Relaxed structures: HfSi on Si(001), with segregated W

The contact is strained to fit the semiconductor's face, in one or more orientations, and the learned potential PET-MAD chose the terminations. DFT then relaxed each cell, with the semiconductor's middle held.

A periodic cell with two interfaces (Hf22Si87W2), relaxed in r2SCAN:
111
Lattice="3.8464 3.8464 0 -7.6929 7.6929 0 -0.4979 -0.3579 35.321" pbc="T T T"
Si 0 1.923 0.68
Si -3.846 5.77 0.68
Si 0 5.77 0.68
Si -3.846 9.616 0.68
Si -1.923 1.923 2.04
Si -5.77 5.77 2.04
Si -1.923 5.77 2.04
Si -5.77 9.616 2.04
Si -1.923 3.846 3.4
Si 1.923 3.846 3.4
Si -5.77 7.693 3.4
Si -1.923 7.693 3.4
Si -3.846 3.846 4.76
Si 0 3.846 4.76
Si -7.693 7.693 4.76
Si -3.846 7.693 4.76
Si -0.043 1.917 6.127
Si -3.775 5.761 6.108
Si -0.006 5.783 6.148
Si -3.861 9.611 6.115
Si -5.718 5.806 7.372
Si -5.811 9.539 7.465
Si -1.953 1.957 7.554
Si -1.897 5.726 7.579
Si -1.879 7.787 8.723
Si 1.883 3.79 8.769
Si -5.915 7.59 8.89
Si -1.769 3.83 9.028
Si -3.974 4.238 10.199
Si -3.991 11.375 10.276
Si 0.305 3.319 10.392
Si -5.067 9.084 10.582
Si -0.012 5.771 10.941
Si -2.65 8.347 10.865
Hf -4.605 6.564 11.733
Hf -1.897 3.878 11.819
W 0.614 1.414 12.1
Hf -1.239 7.16 12.833
Hf -3.834 9.893 12.8
Hf 1.354 4.611 12.85
Si -3.243 5.227 13.681
Si -0.701 2.63 13.809
Si -5.809 7.777 13.772
Si -0.897 4.959 14.34
Si -3.487 7.575 14.278
Si 1.656 2.417 14.351
Hf -2.919 2.976 15.23
Hf -5.477 5.546 15.205
Hf -0.332 0.423 15.262
Hf 0.298 3.622 16.327
Hf -2.277 6.196 16.276
Hf -4.825 8.747 16.304
Si -1.572 1.773 17.212
Si -4.121 4.335 17.192
Si -6.674 6.887 17.199
Si 2.51 3.271 17.807
Si -0.075 5.841 17.798
Si -2.605 8.396 17.796
Hf 0.657 1.399 18.687
Hf -1.917 3.984 18.706
Hf -4.461 6.555 18.699
Hf 1.279 4.635 19.765
Hf -1.287 7.178 19.776
Hf -3.823 9.736 19.755
Si -0.69 2.625 20.669
Si -3.284 5.192 20.677
Si -5.79 7.756 20.677
Si 1.625 2.442 21.166
Si -0.964 4.966 21.316
Si -3.466 7.534 21.321
Hf -0.358 0.346 22.107
Hf -2.901 2.967 22.11
Hf -5.455 5.496 22.25
W -4.794 8.972 22.876
Hf 0.363 3.647 23.186
Hf -2.426 6.055 23.326
Si -7.012 6.575 24.139
Si -1.544 1.803 24.153
Si -4.288 3.899 24.157
Si 0.843 1.245 24.448
Si -4.656 6.118 25.008
Si -0.51 5.493 25.106
Si -4.308 8.623 25.347
Si -2.533 5.479 26.34
Si 1.444 5.43 26.36
Si -2.382 9.214 26.601
Si -6.176 9.168 26.653
Si -2.429 3.529 27.714
Si 1.427 3.524 27.784
Si -2.384 7.264 27.879
Si -6.338 7.268 27.964
Si -0.519 3.51 29.145
Si 3.279 3.487 29.244
Si -4.341 7.325 29.214
Si -0.451 7.317 29.193
Si -0.498 1.565 30.561
Si -4.344 5.412 30.561
Si -0.498 5.412 30.561
Si -4.344 9.258 30.561
Si 1.425 1.565 31.921
Si -2.421 5.412 31.921
Si 1.425 5.412 31.921
Si -2.421 9.258 31.921
Si -2.421 3.489 33.281
Si 1.425 3.489 33.281
Si -6.268 7.335 33.281
Si -2.421 7.335 33.281
Si -0.498 3.489 34.641
Si 3.349 3.489 34.641
Si -4.344 7.335 34.641
Si -0.498 7.335 34.641
